Relaxed structures: amorphous Bi25Hf6Si5Te64 oxide

A learned potential made each cell by melting and quenching, and DFT then relaxed it at 0 K.

A cell of the glass, with its volume free (Bi8Hf2O64Si2Te22), relaxed in r2SCAN+rVV10:
98
Lattice="11.6277 0 0 0 11.6277 0 0 0 11.6277" pbc="T T T"
O 7.844 8.378 0.096
O 8.223 5.399 0.392
O 5.688 2.781 0.482
Te 9.501 9.376 0.589
O 0.07 10.067 0.619
Te 4.027 11.577 0.753
O 11.123 3.771 0.872
O 5.669 5.918 0.857
O 5.836 11.461 1.148
O 0.35 1.116 1.468
Bi 7.199 1.486 1.529
O 2.874 7.569 1.498
Te 7.264 6.149 1.797
O 9.956 8.137 1.882
Te 0.666 11.034 2.14
Te 4.401 8.563 2.231
O 3.568 10.274 2.202
O 3.566 1.131 2.312
Te 1.217 6.855 2.34
Te 11.36 3.024 2.577
Te 3.908 3.088 2.576
O 9.768 2.022 2.719
O 7.396 4.408 2.698
O 10.7 10.741 3.107
O 5.638 2.424 3.225
O 0.813 8.45 3.244
O 7.839 11.559 3.292
O 10.421 4.539 3.417
O 4.668 4.681 3.524
O 2.029 5.76 3.565
Hf 10.425 8.727 3.911
O 8.445 9.05 3.89
O 5.896 9.721 3.937
O 3.819 8.211 3.962
Si 7.414 10.251 4.158
O 3.113 2.752 4.299
Te 6.531 3.825 4.342
Bi 9.364 1.002 4.573
O 6.156 6.26 4.561
O 10.491 6.853 4.552
O 7.834 2.466 4.78
Si 10.412 5.289 4.856
Te 2.776 0.913 4.982
O 4.542 0.213 5.139
O 11.542 2.04 5.074
Bi 3.867 6 5.122
Hf 4.467 9.75 5.46
O 2.533 10.068 5.516
O 8.929 5.102 5.604
O 10.798 9.581 5.661
O 7.554 10.686 5.765
O 11.523 4.713 5.889
Te 6.998 7.338 5.893
O 5.235 7.944 6.291
O 1.447 7.287 6.355
O 4.915 4.505 6.525
O 2.777 1.607 6.692
Te 0.086 2.836 6.758
Bi 0.912 9.445 6.819
O 9.823 2.868 7.119
O 2.415 4.706 7.223
O 7.159 6.079 7.316
Te 8.445 4.458 7.36
O 4.861 10.333 7.404
O 0.046 0.77 7.534
Te 8.561 10.314 7.521
O 7.495 8.746 7.642
Bi 5.404 0.765 7.748
Te 1.077 6.195 7.836
Te 3.897 3.741 7.932
O 7.499 0.135 8.116
O 9.574 5.365 8.51
O 11.615 7.867 8.587
O 2.555 6.951 8.767
O 2.223 10.955 8.875
Te 0.677 0.31 9.254
O 6.75 2.295 9.286
O 11.18 10.443 9.318
O 2.573 2.654 9.444
O 4.443 4.868 9.419
Te 4.191 9.785 9.401
O 8.474 9.822 9.588
Te 8.484 1.623 9.71
Te 7.595 8.154 9.746
O 4.938 11.502 9.682
O 5.766 8.599 9.831
O 0.182 3.78 9.85
Te 0.534 8.585 10.281
O 8.73 3.357 10.581
Bi 3.255 6.394 10.738
Bi 6.399 4.189 10.754
Bi 10.212 4.984 10.804
O 10.353 8.262 10.869
Te 1.551 3.071 10.951
O 1 6.851 11.008
O 8.127 0.706 11.271
O 3.949 9.758 11.377
O 2.433 4.615 11.592

A cell of the glass, with its volume free (Bi10Hf2O67SiTe23), relaxed in r2SCAN+rVV10:
103
Lattice="11.934 0 0 0 11.934 0 0 0 11.934" pbc="T T T"
O 5.521 4.368 0.241
O 9.358 0.108 0.329
Te 9.051 2.012 0.278
Te 7.218 5.222 0.382
O 11.807 8.291 0.469
O 5.77 1.18 0.641
O 10.988 5.596 0.647
Te 2.137 11.841 0.647
Te 7.674 8.637 0.739
O 2.673 10.108 1.23
O 0.35 11.799 1.168
Bi 3.531 5.157 1.285
O 1.292 5.925 1.748
O 8.971 7.566 1.68
O 10.118 2.445 1.849
O 10.292 9.847 1.795
O 7.368 10.154 1.775
Te 0.005 4.458 1.857
O 7.706 4.368 1.967
O 5.14 6.625 1.972
Te 10.853 8.082 2.201
Te 5.866 1.933 2.367
O 7.687 1.453 2.621
O 2.616 0.865 2.668
Bi 8.873 11.373 2.81
Te 2.515 8.967 2.887
O 0.661 9.397 3.027
O 10.826 4.924 3.301
O 1.601 3.718 3.435
O 5.219 0.491 3.469
O 4.073 4.916 3.532
Bi 9.083 3.425 3.555
Te 11.931 1.241 3.774
Te 5.644 6.358 3.792
O 6.807 8.082 3.766
O 3.196 10.366 3.936
O 10.932 11.596 4.148
Te 3.361 0.448 4.325
O 10.208 8.849 4.343
O 6.777 3.131 4.362
O 4.381 7.479 4.613
O 7.799 10.669 4.599
O 10.729 2.247 4.838
Te 2.737 4.158 4.822
O 3.629 2.502 4.928
O 1.931 8.285 4.853
Te 6.269 9.586 4.867
O 1.281 0.641 5.063
Bi 0.099 9.857 5.222
Te 6.301 2.686 6.09
Te 9.485 8.222 6.114
O 1.116 3.452 6.226
Te 3.041 7.776 6.346
O 11.334 7.785 6.379
O 7.087 8.918 6.424
O 6.02 4.541 6.463
Te 11.587 4.571 6.594
O 9.914 9.977 6.681
O 8.035 2.407 6.798
O 4.147 9.211 6.76
O 6.053 11.834 7
Bi 8.569 11.737 7.132
O 5.21 6.741 7.544
O 1.626 8.638 7.473
O 0.681 5.74 7.625
Bi 0.208 1.33 7.673
O 11.107 3.419 8.009
Te 4.766 4.978 8.027
O 1.371 11.392 7.978
Te 4.548 0.049 8.058
O 10.109 0.849 8.243
Hf 0.017 7.564 8.403
O 9.796 7.848 8.384
O 4.51 1.855 8.494
O 9.189 5.258 8.45
Bi 5.895 8.547 8.496
Bi 9.08 3.04 8.957
O 7.997 10.681 8.985
O 6.061 4.225 9.133
Te 1.85 10.061 9.182
O 0.092 9.406 9.392
O 7.243 7.197 9.456
O 1.031 1.937 9.647
Te 9.065 6.643 9.708
Te 2.025 3.532 9.794
O 3.869 5.629 9.781
O 1.738 7.276 9.815
O 5.332 11.429 9.777
O 7.52 1.265 10.006
O 11.256 6.588 10.036
O 4.277 8.27 10.006
Si 3.3 7.054 10.325
Te 7.188 11.434 10.495
Bi 5.446 2.631 10.625
O 10.267 2.422 10.869
O 1.438 11.046 10.889
O 3.271 2.882 11.051
O 8.012 4.098 11.074
O 1.179 4.538 11.133
O 8.828 9.303 11.372
Hf 0.645 6.519 11.559
Bi 10.988 10.479 11.685
O 2.878 6.839 11.913

A cell of the glass, with its volume free (Bi8Hf2O64Si2Te22), relaxed in r2SCAN+rVV10:
98
Lattice="11.5487 0 0 0 11.5487 0 0 0 11.5487" pbc="T T T"
O 6.628 2.496 0.172
O 8.943 9.289 0.318
Te 0.707 0.175 0.435
O 0.136 9.843 0.494
Te 5.464 0.782 0.584
O 7.078 11.405 0.688
O 10.664 7.402 0.827
O 1.802 7.31 0.901
O 9.306 4.692 0.992
Bi 6.68 8.971 0.958
Te 2.955 3.131 1.25
O 10.767 0.801 1.301
O 7.834 6.97 1.283
Te 0.514 6.045 1.549
Te 10.305 9.107 1.626
O 2.278 4.846 1.687
O 4.799 10.509 1.698
O 1.882 0.029 1.945
Te 7.774 5.212 1.927
O 4.551 7.895 1.974
Te 3.427 9.41 2.376
O 4.453 3.422 2.572
O 7.705 9.361 2.856
O 8.351 2.875 2.982
O 0.32 7.919 3.012
Te 8.214 0.793 3.211
Te 4.741 6.14 3.236
O 6.395 1.087 3.587
O 8.421 5.62 3.636
Te 1.389 1.134 3.738
O 10.795 3.813 3.946
O 6.098 7.297 4.014
O 3.229 1.147 4.155
O 3.904 9.575 4.18
Si 9.359 3.168 4.271
O 3.329 6.604 4.329
Bi 4.943 2.527 4.389
O 9.517 1.5 4.536
O 0.784 11.095 4.472
O 5.68 4.866 4.557
Te 6.913 9.455 4.564
O 8.19 10.974 4.792
Te 0.641 8.123 4.868
Te 0.891 4.066 5.114
Hf 7.275 6.096 5.303
O 10.46 8.749 5.324
O 0.458 6.354 5.396
O 0.963 2.165 5.519
O 7.92 8.183 5.524
O 8.642 3.761 5.576
Bi 10.338 11.173 5.91
Bi 3.752 8.36 6.103
O 9.2 6.198 6.187
O 2.213 4.391 6.629
O 5.439 6.814 6.567
O 11.264 4.199 6.706
O 5.297 9.697 6.873
O 6.918 4.86 7.009
Te 9.493 4.699 7.312
Hf 9.618 8.055 7.296
O 10.073 1.438 7.422
Te 5.042 5.132 7.447
O 6.115 0.702 7.478
O 0.206 8.381 7.452
O 9.193 10.076 7.479
O 0.507 11.149 7.617
Te 1.503 5.684 7.86
O 2.708 9.366 7.934
O 3.286 6.341 8.045
Bi 7.403 2.346 8.086
O 7.76 7.516 8.085
O 10.187 6.16 8.432
Te 5.064 10.986 8.371
Te 0.056 1.281 8.465
Te 1.079 9.332 8.807
Te 6.139 7.905 8.891
O 5.586 3.157 9.129
O 5.621 5.831 9.136
O 6.528 10.005 9.196
O 1.603 4.403 9.309
O 9.94 8.533 9.388
Bi 8.879 10.57 9.64
O 8.202 1.263 9.68
O 1.454 7.454 9.698
O 10.825 0.328 9.92
O 10.747 3.306 9.869
O 7.94 4.024 10.027
O 4.93 0.37 10.405
Si 0.555 3.959 10.502
Bi 9.222 6.843 10.52
O 7.006 7.646 10.532
Te 6.047 4.075 10.721
Te 2.93 7.08 10.857
O 3.69 8.728 10.882
Bi 9.083 2.572 11.255
O 4.011 3.629 11.346
O 0.201 5.356 11.303
O 1.263 2.879 11.468

A cell of the glass, with its volume free (Bi8Hf2O64Si2Te22), relaxed in r2SCAN+rVV10:
98
Lattice="11.6137 0 0 0 11.6137 0 0 0 11.6137" pbc="T T T"
O 4.768 2.809 0.051
O 1.863 2.971 0.069
Te 5.375 8.621 0.081
Bi 1.039 0.888 0.218
O 3.337 0.301 0.527
O 10.544 1.749 0.84
Te 3.312 3.875 0.797
O 6.173 5.378 0.759
O 7.265 10.078 0.801
Te 8.037 5.605 1.007
Te 9.014 9.534 0.993
O 11.588 5.947 1.623
Bi 2.199 9.322 1.637
O 8.456 4.04 1.909
O 4.86 8.86 1.889
O 0.19 8.497 2.173
O 0.957 11.578 2.305
Bi 10.672 3.358 2.356
O 3.252 2.487 2.453
O 2.32 7.194 2.455
O 5.641 1.254 2.607
Si 0.712 7.015 2.671
O 7.28 6.875 2.941
Bi 4.778 6.133 3.045
O 5.525 4.042 3.056
Te 7.625 0.645 3.336
Te 4.719 10.497 3.544
O 0.493 2.344 3.687
Te 4.686 2.495 3.702
O 6.626 10.576 3.683
O 9.283 2.397 3.772
Te 1.42 0.775 3.961
O 2.173 9.942 3.964
O 0.339 6.509 4.153
O 3.193 5.331 4.33
O 9.948 4.811 4.35
O 9.675 7.9 4.453
O 8.836 11.364 4.559
O 6.994 1.805 4.727
Te 8.201 3.709 4.683
Te 7.258 7.48 4.725
O 4.589 8.972 4.67
Te 10.787 9.851 4.757
O 4.49 0.073 5.046
O 5.724 6.366 5.001
O 0.122 11.593 5.158
Te 2.471 8.646 5.344
Te 10.415 6.378 5.364
O 8.291 6.211 5.734
O 0.419 8.831 5.764
O 1.34 4.718 6.209
Te 3.263 5.021 6.171
O 9.77 10.022 6.447
O 8.616 3.317 6.455
Te 8.605 11.612 6.637
O 6.944 10.828 6.664
O 2.812 9.815 6.764
O 3.313 6.703 6.933
Bi 4.66 11.112 7.072
O 3.87 1.573 7.174
O 0.855 2.571 7.7
Si 0.85 4.2 7.714
O 11.021 4.816 8.045
Te 0.207 0.77 8.19
Te 7.307 2.656 8.196
Te 6.94 7.07 8.27
O 7.319 4.521 8.5
O 2.097 4.638 8.649
O 5.038 3.489 8.66
O 8.761 6.646 8.69
O 8.871 11.322 8.666
O 0.047 10.278 8.772
Te 3.529 2.308 8.869
O 9.143 2.734 8.913
O 1.9 0.454 8.951
O 7.2 8.783 8.972
Hf 9.407 4.803 9.214
Bi 9.439 9.301 9.277
O 1.036 7.826 9.436
Te 1.677 9.622 9.503
O 4.59 0.841 9.622
Bi 3.02 6.446 9.583
O 5.926 6.352 9.688
O 11.179 1.284 9.906
O 6.887 2.421 10.086
Hf 5.982 4.336 10.444
Bi 9.182 1.231 10.765
O 3.995 4.888 10.791
O 10.591 5.247 10.798
O 5.028 10.284 10.839
O 8.072 4.697 10.891
O 1.672 5.862 11.212
O 9.709 10.63 11.177
O 3.578 8.11 11.285
O 1.106 10.003 11.268
Te 0.025 6.676 11.405
O 9.051 8.126 11.381
Te 5.041 0.572 11.496

A cell of the glass, with its volume free (Bi10Hf2O67Si2Te22), relaxed in r2SCAN+rVV10:
103
Lattice="11.7842 0 0 0 11.7842 0 0 0 11.7842" pbc="T T T"
O 2.587 10.569 0.034
O 9.315 1.3 0.069
Bi 0.999 8.652 0.238
Bi 6.295 7.653 0.322
Te 3.538 2.627 0.765
Te 8.293 3.211 0.799
O 10.631 6.48 0.756
O 5.124 11.543 0.75
O 2.244 3.968 1.138
Bi 11.114 1.22 1.201
O 2.938 8.249 1.334
O 7.542 4.981 1.364
O 10.927 10.874 1.441
Te 7.103 11.336 1.419
O 5.083 3.41 1.481
O 4.685 6.204 1.651
O 6.653 9.583 1.749
O 9.684 8.616 2.153
O 9.452 2.752 2.259
O 3.021 1.735 2.368
Te 3.001 6.715 2.37
O 11.705 5.002 2.495
O 0.426 7.728 2.521
Si 10.018 10.154 2.582
Hf 5.986 4.89 2.654
Te 10.539 6.877 2.68
O 6.253 0.632 2.857
O 8.66 11.05 2.866
O 7.029 3.317 3.498
O 6.753 6.591 3.545
Te 0.977 4.023 3.717
O 11.773 2.427 3.759
Si 6.643 1.82 3.929
O 3.748 7.615 3.882
O 10.828 10.237 4.014
Bi 3.743 0.587 4.074
O 4.501 4.603 4.082
Te 6.435 8.323 4.23
Bi 9.667 2.955 4.61
Te 0.599 9.103 4.721
O 7.953 1.367 4.776
O 5.272 1.909 4.808
O 11.051 7.719 4.84
O 8.153 8.671 4.901
O 2.727 2.382 5.025
O 11.677 4.745 5.153
Te 3.931 3.721 5.623
O 5.732 11.022 5.645
Bi 8.824 11.352 5.572
O 10.37 1.085 5.72
O 9.001 6.102 5.743
O 2.509 4.96 5.792
O 3.561 9.347 5.771
O 1.591 7.561 5.921
O 5.792 7.678 5.909
Te 3.689 7.485 5.993
O 3.108 0.054 6.3
O 0.315 10.159 6.285
Te 9.477 7.779 6.414
Bi 0.679 0.637 6.517
Hf 0.749 5.804 6.703
O 8.621 3.477 6.757
Te 4.489 10.736 6.996
Bi 7.242 5.561 7.083
O 7.955 0.293 7.497
O 10.971 6.842 7.468
O 0.773 3.888 7.593
Te 6.679 1.706 7.724
O 8.079 7.465 7.795
O 5.196 0.622 8.139
Te 9.925 4.032 8.092
O 3.918 7.972 8.088
O 5.671 4.362 8.446
O 1.987 6.032 8.41
O 11.69 11.73 8.401
O 1.894 1.655 8.522
Te 2.286 3.493 8.636
O 9.242 9.847 8.693
Bi 11.349 9.057 8.806
O 8.459 4.977 8.893
O 10.123 2.458 9.002
Te 7.47 9.428 9.233
O 7.308 1.93 9.483
Te 3.085 7.101 9.535
Bi 9.129 0.606 9.757
O 1.821 8.48 9.848
Te 1.176 11.778 9.892
O 11.183 5.362 10.107
O 1.487 3.677 10.323
Te 5.9 4.39 10.305
O 5.777 6.275 10.447
O 7.361 10.937 10.385
O 10.708 7.932 10.487
O 0 10.378 10.525
O 4.118 3.932 10.648
O 7.827 8.286 10.679
Te 9.706 6.311 10.849
O 4.909 8.937 11.018
O 0.422 1.211 11.064
Te 4.282 10.73 11.055
O 9.535 4.107 11.556
Te 0.613 4.692 11.717
O 1.563 6.303 11.655

A cell of the glass, with its volume free (Bi8Hf2O64Si2Te22), relaxed in r2SCAN+rVV10:
98
Lattice="11.599 0 0 0 11.599 0 0 0 11.599" pbc="T T T"
Te 1.986 2.948 0.097
O 3.004 4.624 0.396
O 5.861 4.482 0.576
O 2.678 9.592 0.571
Te 9.345 8.72 0.69
Bi 3.014 7.493 1.228
O 8.399 7.258 1.508
O 0.89 3.503 1.61
Te 9.318 1.235 1.797
O 1.906 0.372 1.85
O 3.713 2.77 1.949
Te 4.418 4.511 1.87
Te 3.394 10.8 1.858
O 9.536 3.066 2.177
Te 11.588 5.288 2.192
O 4.945 8.171 2.16
O 9.503 9.703 2.297
O 1.53 6.061 2.803
Bi 0.122 10.344 2.896
O 10.707 0.694 2.953
O 7.984 0.951 3.11
O 5.868 3.645 3.085
O 10.48 6.669 3.249
O 2.648 9.739 3.243
Te 5.828 1.066 3.255
Hf 8.395 6.846 3.469
Bi 2.113 1.967 3.593
O 6.238 6.22 3.649
Si 5.598 7.81 3.56
O 3.869 0.776 3.804
O 11.323 4.214 3.824
O 8.382 4.829 3.798
O 7.045 8.48 3.817
Te 9.603 3.49 4.296
O 5.998 11.123 4.316
O 1.078 0.022 4.669
O 4.073 4.866 4.691
O 4.454 7.919 4.732
O 11.038 9.325 4.686
Te 5.884 4.574 4.766
O 6.173 2.008 4.937
Bi 8.797 9.909 4.972
O 9.039 7.663 5.193
Bi 11.196 7.265 5.377
O 1.927 8.131 5.392
Bi 2.807 10.088 5.526
O 2.638 2.248 5.798
O 9.899 4.597 5.943
Te 3.372 6.901 6.042
O 10.066 11.544 6.029
Te 5.825 0.589 6.297
O 7.445 11.264 6.392
Te 0.22 0.377 6.488
O 5.348 6.467 6.782
O 9.472 2.238 6.917
O 1.144 10.442 7.038
Te 1.901 3.238 7.218
O 3.771 8.414 7.179
Si 9.512 3.796 7.328
O 9.014 9.711 7.286
Te 5.95 8.187 7.361
O 6.773 1.673 7.551
O 3.446 4.146 7.709
O 10.552 7.448 7.664
Hf 8.689 0.589 7.848
O 8.004 4.279 7.789
O 7.666 7.276 7.936
O 4.785 10.726 8.2
O 1.562 6.375 8.295
O 2.055 1.79 8.444
O 10.651 4.108 8.422
Te 9.137 8.336 8.51
O 10.634 0.209 8.651
Te 4.131 1.471 9.204
O 5.523 8.28 9.191
Te 7.135 3.374 9.256
O 7.711 10.972 9.282
O 8.538 2.084 9.458
O 5.648 5.362 9.501
Te 0.605 7.428 9.508
Bi 3.272 5.33 9.734
Te 4.107 9.801 9.665
O 3.275 0.079 10.184
Te 0.018 0.111 10.305
O 3.753 2.931 10.335
O 10.854 6.36 10.294
O 5.776 1.166 10.378
O 1.178 4.063 10.354
Bi 10.503 4.139 10.485
O 7.981 4.569 10.514
O 1.89 7.076 10.874
Te 6.969 11.316 10.946
O 11.259 1.797 11.032
O 5.414 10.163 11.036
Te 6.331 6.069 11.073
O 4.521 6.758 11.4
O 10.435 10.752 11.38
O 7.788 9.409 11.562
